Relaxed structures from a DFT study of C on As's site at the perfect screw dislocation in GaAs (F-43m)

They can include metastable forms and reference structures, such as a clean host or a free molecule. Learned potentials proposed many of the starting structures, and made any amorphous part.

The defect in the dipole's cell (As287CGa288, charge -1), relaxed in r2SCAN:
576
Lattice="21.2493 -19.6576 2.0034 20.655 19.6576 -2.0062 0 0 16.0337" pbc="T T T"
Ga 30.111 10.226 -0.973
As 27.779 9.462 -0.755
Ga 13.838 6.901 -0.676
As 13.841 9.355 -0.747
As 25.471 6.179 -0.562
Ga 16.149 10.21 -0.604
Ga 23.126 10.261 -0.566
As 16.138 12.671 -0.58
Ga 25.429 13.557 -0.592
As 18.511 6.131 -0.503
Ga 20.824 6.968 -0.485
As 20.81 9.423 -0.528
As 23.113 12.718 -0.506
Ga 18.456 13.485 -0.475
Ga 18.542 3.677 -0.358
As 18.436 15.934 -0.325
Ga 20.731 16.788 -0.297
As 20.62 19.236 -0.056
Ga 40.658 0.395 -0.007
Ga 5.776 0.481 0.112
Ga 30.056 0.554 0.29
As 25.705 -3.656 0.387
Ga 14.122 -2.953 0.382
As 5.68 2.922 0.385
Ga 35.946 3.587 0.412
Ga 28.024 -2.81 0.472
As 33.699 2.606 0.566
Ga 7.996 3.696 0.62
As 11.853 -3.881 0.693
As 8.005 6.162 0.733
As 30.405 -6.943 0.839
Ga 11.812 -6.298 0.773
Ga 31.298 6.947 0.903
As 10.333 9.404 0.984
As 31.295 9.408 0.982
As 9.461 -6.973 1.118
Ga 10.326 6.944 1.063
Ga 32.712 -6.129 1.201
As 28.949 6.248 1.216
Ga 12.664 10.182 1.212
As 32.709 -3.651 1.285
As 12.726 2.789 1.331
Ga 28.967 3.823 1.292
Ga 26.619 10.277 1.293
As 15.016 6.099 1.375
As 17.318 9.396 1.421
As 24.298 9.454 1.422
As 26.616 12.74 1.364
Ga 14.981 13.457 1.432
Ga 7.036 -2.769 1.528
Ga 15.03 3.641 1.522
As 21.993 6.157 1.527
Ga 17.33 6.937 1.474
Ga 24.308 6.997 1.45
Ga 19.635 10.223 1.476
As 19.62 12.677 1.524
Ga 21.93 13.518 1.522
As 4.736 -3.64 1.584
Ga 35.053 -2.916 1.587
As 26.674 2.905 1.579
As 10.709 -0.566 1.661
As 19.713 2.856 1.684
Ga 22.019 3.701 1.668
As 21.895 15.97 1.679
As 34.895 -0.478 1.813
Ga 12.943 0.373 1.918
Ga 26.632 0.436 1.893
As 17.506 -0.449 2.025
As 24.358 -0.395 1.981
Ga 2.25 0.435 1.994
Ga 19.801 0.408 1.971
Ga 37.216 0.352 1.984
As 6.949 -0.333 2.095
As 19.986 -16.815 2.289
Ga 22.288 -15.962 2.304
As 22.2 -3.691 2.288
Ga 17.572 -2.901 2.275
Ga 24.503 -2.837 2.324
As 22.272 -13.506 2.444
As 19.921 -6.99 2.442
Ga 22.231 -6.145 2.445
As 15.27 -3.749 2.404
As 37.158 2.802 2.37
Ga 4.521 3.728 2.405
Ga 17.614 -12.756 2.489
Ga 24.584 -12.666 2.516
As 17.617 -10.293 2.542
As 24.587 -10.207 2.547
Ga 19.928 -9.449 2.491
Ga 15.28 -6.205 2.539
As 15.305 -13.599 2.592
As 26.909 -6.906 2.606
As 29.272 -3.629 2.611
Ga 10.61 -2.913 2.613
Ga 26.901 -9.361 2.679
As 9.171 3.014 2.723
Ga 32.515 3.595 2.682
Ga 12.968 -9.479 2.76
As 12.97 -7.027 2.774
Ga 29.241 -6.096 2.785
As 32.483 6.075 2.825
Ga 30.049 0.602 2.892
Ga 30.116 10.243 3.039
Ga 9.067 0.608 3.068
As 11.52 6.112 3.137
As 33.918 -7.027 3.2
Ga 8.289 -6.102 3.188
As 30.152 3.004 3.245
Ga 11.52 3.645 3.23
Ga 13.839 6.925 3.338
Ga 27.789 7.005 3.274
As 13.83 9.385 3.27
As 27.786 9.462 3.27
As 8.313 -3.63 3.362
Ga 31.577 -2.916 3.352
As 25.472 6.186 3.449
Ga 16.151 10.198 3.416
Ga 23.121 10.254 3.443
Ga 25.424 13.549 3.409
As 18.501 6.125 3.506
Ga 20.817 6.961 3.521
As 20.806 9.416 3.48
As 16.142 12.651 3.452
As 23.109 12.711 3.5
Ga 18.454 13.487 3.539
As 36.221 -3.753 3.579
Ga 3.538 -2.833 3.648
As 16.218 2.817 3.587
Ga 25.498 3.73 3.566
Ga 38.52 -2.904 3.698
As 23.191 2.889 3.69
Ga 18.53 3.666 3.651
As 18.424 15.94 3.689
Ga 20.723 16.791 3.72
As 38.448 -0.454 3.94
As 27.926 -0.333 3.88
As 3.367 -0.393 3.983
As 20.968 -0.42 3.998
Ga 16.266 0.377 3.968
Ga 23.25 0.439 3.967
Ga 33.906 0.361 4.005
Ga 40.737 0.398 3.997
As 20.628 19.24 3.993
As 13.937 -0.479 4.07
Ga 5.638 0.438 4.073
As 23.467 -16.774 4.284
Ga 18.806 -16.009 4.326
As 18.739 -3.725 4.293
Ga 21.04 -2.871 4.263
As 31.676 -0.575 4.305
Ga 18.761 -6.18 4.44
As 25.696 -3.638 4.391
Ga 14.078 -2.924 4.389
Ga 28.002 -2.768 4.447
As 5.701 2.907 4.394
Ga 35.989 3.619 4.442
As 18.794 -13.549 4.473
As 25.754 -13.476 4.527
Ga 21.103 -12.703 4.457
As 21.101 -10.243 4.498
Ga 23.415 -9.401 4.534
As 16.453 -7.023 4.528
As 23.41 -6.942 4.475
Ga 14.144 -12.772 4.636
Ga 16.455 -9.481 4.563
Ga 25.726 -6.097 4.565
As 33.685 2.773 4.622
Ga 28.068 -12.654 4.699
As 14.145 -10.316 4.712
As 28.073 -10.201 4.706
As 11.744 -3.661 4.679
Ga 7.99 3.834 4.68
Ga 11.76 -6.148 4.774
As 7.983 6.256 4.757
Ga 30.399 -9.419 4.936
As 30.411 -6.966 4.853
Ga 31.293 6.92 4.897
As 10.337 9.417 4.995
As 31.293 9.387 4.982
As 9.452 -6.949 5.137
Ga 10.33 6.96 5.07
Ga 32.765 -6.294 5.202
As 28.969 6.154 5.235
As 32.808 -3.882 5.28
Ga 28.974 3.685 5.344
Ga 12.664 10.192 5.256
Ga 26.607 10.286 5.299
As 12.718 2.739 5.371
As 15.011 6.08 5.382
As 17.318 9.389 5.439
As 24.293 9.448 5.431
As 26.6 12.739 5.375
Ga 7.055 -2.81 5.504
Ga 15.027 3.615 5.539
As 21.988 6.158 5.535
Ga 17.326 6.929 5.489
Ga 24.302 6.991 5.461
Ga 19.636 10.221 5.485
As 19.626 12.676 5.533
Ga 14.981 13.456 5.459
Ga 21.937 13.521 5.53
As 4.741 -3.654 5.586
Ga 35.077 -2.952 5.599
As 26.652 2.92 5.588
Ga 9.028 0.556 5.676
As 19.713 2.856 5.688
Ga 22.019 3.704 5.672
As 21.904 15.977 5.686
As 35.133 -0.503 5.919
Ga 19.786 0.405 5.948
Ga 26.756 0.48 5.863
As 17.502 -0.457 5.972
As 6.817 -0.389 6.027
As 24.448 -0.379 5.989
Ga 37.376 0.371 6.012
Ga 12.848 0.333 6.133
Ga 2.266 0.437 6.05
As 19.999 -16.811 6.292
Ga 22.298 -15.963 6.309
As 22.213 -3.68 6.304
Ga 17.562 -2.906 6.269
Ga 24.519 -2.822 6.342
As 15.262 -3.76 6.384
As 37.193 2.807 6.384
Ga 4.522 3.729 6.389
As 22.281 -13.506 6.45
Ga 17.625 -12.739 6.502
Ga 24.591 -12.664 6.526
Ga 19.934 -9.439 6.504
As 19.928 -6.981 6.456
Ga 15.277 -6.215 6.534
Ga 22.24 -6.136 6.458
As 15.315 -13.576 6.607
As 17.622 -10.279 6.557
As 24.586 -10.208 6.554
As 26.901 -6.927 6.608
As 29.23 -3.651 6.59
Ga 12.963 -9.488 6.732
Ga 26.905 -9.384 6.682
As 12.96 -7.03 6.72
As 9.164 2.872 6.655
Ga 29.222 -6.107 6.783
Ga 10.607 -3.014 6.827
Ga 32.444 3.625 6.775
As 32.466 6.093 6.848
As 31.665 -0.593 6.907
Ga 30.114 10.219 7.046
As 10.691 -0.588 7.084
As 11.505 6.108 7.141
Ga 8.269 -6.111 7.21
Ga 31.572 -3.016 7.171
Ga 11.475 3.645 7.206
Ga 27.782 7.012 7.249
As 33.913 -7.016 7.274
As 30.133 2.86 7.333
Ga 13.838 6.899 7.344
As 13.842 9.353 7.277
As 27.78 9.46 7.261
As 8.27 -3.652 7.403
Ga 16.15 10.206 7.433
Ga 25.429 13.557 7.425
As 18.511 6.13 7.516
As 25.472 6.179 7.455
Ga 20.824 6.967 7.532
As 20.81 9.423 7.491
Ga 23.126 10.261 7.451
As 16.139 12.665 7.481
As 23.113 12.718 7.512
Ga 18.456 13.482 7.548
As 36.213 -3.754 7.616
As 16.242 2.821 7.603
Ga 25.494 3.722 7.603
Ga 38.511 -2.907 7.722
Ga 3.552 -2.825 7.653
As 23.184 2.888 7.697
Ga 18.543 3.676 7.659
As 18.43 15.93 7.697
Ga 20.724 16.787 7.727
Ga 33.821 0.311 7.891
Ga 23.242 0.438 7.946
As 38.442 -0.462 8.016
As 3.465 -0.382 8.013
As 20.941 -0.416 7.994
As 27.801 -0.389 7.967
Ga 16.428 0.384 7.972
Ga 40.719 0.398 8.044
As 20.619 19.233 8.01
As 14.186 -0.502 8.057
Ga 5.771 0.482 8.134
As 23.466 -16.769 8.3
Ga 18.833 -15.994 8.336
As 18.724 -3.718 8.299
Ga 21.027 -2.866 8.267
Ga 30.015 0.546 8.326
Ga 18.751 -6.175 8.448
As 25.706 -3.654 8.405
Ga 14.122 -2.954 8.399
As 5.679 2.924 8.404
As 18.806 -13.54 8.481
As 25.76 -13.471 8.54
Ga 21.113 -12.698 8.464
As 21.106 -10.242 8.506
Ga 23.419 -9.401 8.545
As 16.44 -7.015 8.538
As 23.412 -6.946 8.485
Ga 28.024 -2.809 8.494
Ga 35.987 3.597 8.451
Ga 16.446 -9.474 8.574
Ga 25.728 -6.108 8.573
As 33.681 2.722 8.615
Ga 7.996 3.7 8.638
Ga 14.135 -12.757 8.651
Ga 28.067 -12.628 8.743
As 14.126 -10.29 8.721
As 28.076 -10.178 8.732
As 11.852 -3.883 8.71
Ga 11.812 -6.3 8.79
As 8.006 6.167 8.751
Ga 30.409 -9.401 8.949
As 30.407 -6.939 8.857
Ga 31.302 6.929 8.931
As 10.337 9.412 9.002
As 31.298 9.394 9.002
As 9.462 -6.979 9.136
Ga 10.327 6.95 9.081
Ga 32.715 -6.127 9.221
As 28.949 6.246 9.234
Ga 12.666 10.194 9.231
As 32.71 -3.649 9.318
As 12.726 2.789 9.348
Ga 28.966 3.823 9.31
Ga 26.62 10.276 9.309
As 15.017 6.098 9.394
As 17.322 9.39 9.447
As 24.299 9.453 9.439
As 26.617 12.739 9.38
Ga 7.036 -2.768 9.546
Ga 15.03 3.64 9.539
As 21.995 6.156 9.544
Ga 17.331 6.933 9.496
Ga 24.309 6.996 9.467
Ga 19.637 10.224 9.496
As 19.622 12.677 9.546
Ga 14.964 13.517 9.477
Ga 21.931 13.516 9.54
As 4.735 -3.64 9.603
Ga 35.053 -2.911 9.625
As 26.674 2.904 9.599
As 10.708 -0.566 9.677
As 19.715 2.855 9.701
Ga 22.02 3.7 9.686
As 21.892 15.968 9.699
Ga 12.943 0.373 9.935
Ga 26.633 0.435 9.925
As 34.886 -0.486 9.991
As 17.506 -0.45 10.042
As 24.358 -0.395 10.005
Ga 2.248 0.435 10.033
Ga 19.801 0.407 9.989
Ga 37.207 0.351 10.029
As 6.949 -0.333 10.114
As 20 -16.809 10.311
Ga 22.3 -15.955 10.325
As 22.2 -3.689 10.305
Ga 17.571 -2.902 10.292
Ga 24.504 -2.836 10.343
As 15.27 -3.751 10.421
As 37.16 2.801 10.412
Ga 4.522 3.731 10.426
As 22.28 -13.499 10.462
Ga 17.623 -12.748 10.509
Ga 24.591 -12.66 10.535
Ga 19.93 -9.446 10.51
As 19.922 -6.988 10.459
Ga 22.232 -6.143 10.463
As 15.31 -13.592 10.607
As 17.618 -10.288 10.56
As 24.593 -10.201 10.565
As 26.916 -6.9 10.623
Ga 15.279 -6.207 10.557
As 29.284 -3.619 10.628
Ga 10.61 -2.914 10.629
Ga 26.907 -9.354 10.697
As 9.172 3.016 10.739
Ga 12.968 -9.483 10.777
As 12.969 -7.031 10.79
Ga 29.249 -6.084 10.804
Ga 32.507 3.576 10.781
Ga 30.082 0.599 10.93
As 32.49 6.06 10.861
Ga 9.069 0.61 11.084
Ga 30.118 10.239 11.056
As 33.921 -7.013 11.221
Ga 8.29 -6.105 11.204
Ga 11.521 3.647 11.247
As 11.521 6.115 11.154
As 30.141 3.004 11.27
Ga 27.79 7.003 11.294
As 13.831 9.39 11.286
As 27.787 9.461 11.287
As 8.313 -3.632 11.378
Ga 31.589 -2.903 11.399
Ga 13.84 6.929 11.354
Ga 16.148 10.21 11.432
Ga 25.426 13.547 11.425
As 18.504 6.119 11.523
As 25.473 6.185 11.466
Ga 20.818 6.96 11.538
As 20.809 9.415 11.497
Ga 23.123 10.253 11.459
As 16.14 12.666 11.468
As 23.112 12.709 11.517
As 16.219 2.815 11.604
Ga 25.5 3.729 11.586
Ga 18.452 13.5 11.557
As 36.176 -3.679 11.666
Ga 38.491 -2.897 11.707
Ga 3.536 -2.834 11.667
As 23.193 2.889 11.709
Ga 18.531 3.663 11.668
As 18.409 15.95 11.704
Ga 20.709 16.788 11.736
As 27.948 -0.335 11.902
As 38.365 -0.464 12.017
As 3.374 -0.395 12.01
As 20.968 -0.42 12.018
Ga 16.266 0.376 11.985
Ga 23.25 0.439 11.99
Ga 40.667 0.39 12.047
As 20.614 19.236 12.01
As 13.937 -0.48 12.086
Ga 5.642 0.439 12.094
As 23.467 -16.772 12.309
Ga 18.808 -16.008 12.347
As 18.739 -3.725 12.311
Ga 21.04 -2.871 12.281
As 31.749 -0.561 12.329
Ga 34.089 0.24 12.35
As 25.698 -3.637 12.408
Ga 14.078 -2.925 12.406
As 5.702 2.908 12.412
As 18.795 -13.548 12.492
As 25.758 -13.47 12.546
Ga 21.105 -12.702 12.475
As 21.102 -10.243 12.516
As 16.452 -7.024 12.546
As 23.411 -6.941 12.492
Ga 18.761 -6.181 12.458
Ga 28.007 -2.772 12.466
Ga 35.976 3.625 12.494
Ga 16.455 -9.482 12.583
Ga 23.416 -9.4 12.551
Ga 25.728 -6.096 12.581
Ga 14.146 -12.775 12.66
Ga 28.073 -12.644 12.717
As 14.145 -10.318 12.73
As 28.084 -10.188 12.723
As 11.744 -3.662 12.696
As 33.702 2.722 12.692
Ga 7.991 3.837 12.697
Ga 11.76 -6.149 12.79
As 7.985 6.26 12.774
As 30.436 -6.934 12.87
Ga 31.296 6.919 12.925
Ga 30.412 -9.394 12.953
As 10.34 9.425 13.01
As 31.293 9.387 13.001
Ga 10.331 6.966 13.086
As 9.453 -6.952 13.152
Ga 32.793 -6.226 13.218
As 32.896 -3.805 13.298
As 28.97 6.154 13.255
Ga 12.665 10.205 13.269
Ga 26.607 10.286 13.316
As 12.719 2.739 13.386
Ga 28.975 3.685 13.375
As 15.012 6.081 13.397
As 17.321 9.387 13.447
As 24.294 9.448 13.448
As 26.601 12.739 13.392
Ga 14.962 13.516 13.444
Ga 7.057 -2.811 13.519
Ga 17.327 6.927 13.502
Ga 24.302 6.991 13.478
Ga 19.637 10.223 13.499
As 19.627 12.679 13.546
Ga 21.939 13.521 13.545
As 4.743 -3.656 13.601
As 26.654 2.918 13.608
Ga 15.028 3.615 13.555
As 21.989 6.158 13.552
Ga 35.095 -2.54 13.667
Ga 9.034 0.557 13.691
As 19.713 2.855 13.705
Ga 22.019 3.704 13.688
As 21.905 15.976 13.696
C 35.112 -0.506 13.912
Ga 26.77 0.477 13.883
As 17.501 -0.457 13.989
As 6.825 -0.389 14.043
As 24.455 -0.379 14.007
Ga 36.98 0.216 14.022
Ga 19.784 0.404 13.965
Ga 12.849 0.333 14.15
Ga 2.254 0.435 14.066
As 19.983 -16.819 14.318
Ga 22.285 -15.97 14.331
As 22.213 -3.68 14.321
Ga 17.562 -2.906 14.286
As 15.262 -3.76 14.401
Ga 24.519 -2.822 14.358
As 37.135 2.717 14.41
Ga 4.518 3.727 14.406
As 22.275 -13.513 14.469
Ga 17.624 -12.742 14.524
Ga 24.586 -12.667 14.544
Ga 19.933 -9.441 14.522
As 19.928 -6.983 14.473
Ga 22.24 -6.137 14.475
As 15.315 -13.573 14.631
As 17.622 -10.282 14.575
As 24.585 -10.212 14.571
As 26.901 -6.929 14.624
Ga 15.276 -6.215 14.551
As 29.228 -3.655 14.605
Ga 26.904 -9.385 14.698
As 12.959 -7.03 14.737
As 9.166 2.872 14.671
Ga 12.962 -9.487 14.75
Ga 29.222 -6.107 14.797
Ga 10.608 -3.014 14.843
Ga 32.483 3.621 14.814
As 31.697 -0.598 14.88
As 32.469 6.092 14.873
As 10.693 -0.587 15.1
Ga 8.269 -6.11 15.225
Ga 31.572 -3.017 15.155
Ga 11.476 3.646 15.221
As 11.506 6.109 15.155
As 33.912 -7 15.285
Ga 27.781 7.013 15.267
As 8.271 -3.652 15.418
As 30.152 2.874 15.355
Ga 34.033 0.116 15.545
As 36.193 -3.68 15.586
As 16.242 2.821 15.619
Ga 25.493 3.723 15.619
Ga 38.5 -2.889 15.748
Ga 3.552 -2.827 15.666
As 23.183 2.889 15.713
As 3.471 -0.383 16.019
As 20.94 -0.416 16.009
As 27.829 -0.387 15.981
As 38.362 -0.449 15.964
Ga 16.428 0.384 15.988
Ga 23.24 0.438 15.959
As 14.186 -0.501 16.074
As 23.461 -16.771 16.317
As 18.724 -3.718 16.316
Ga 21.027 -2.866 16.284
Ga 18.774 -16.049 16.355
As 18.783 -13.578 16.498
Ga 21.092 -12.72 16.48
As 21.098 -10.257 16.523
As 23.409 -6.952 16.502
Ga 18.752 -6.175 16.465
As 25.757 -13.474 16.556
Ga 16.446 -9.473 16.592
Ga 23.411 -9.41 16.56
As 16.44 -7.014 16.555
Ga 25.726 -6.111 16.588
Ga 14.133 -12.751 16.675
As 14.126 -10.285 16.739
As 28.074 -10.181 16.748
Ga 28.065 -12.63 16.76
Ga 30.408 -9.405 16.965
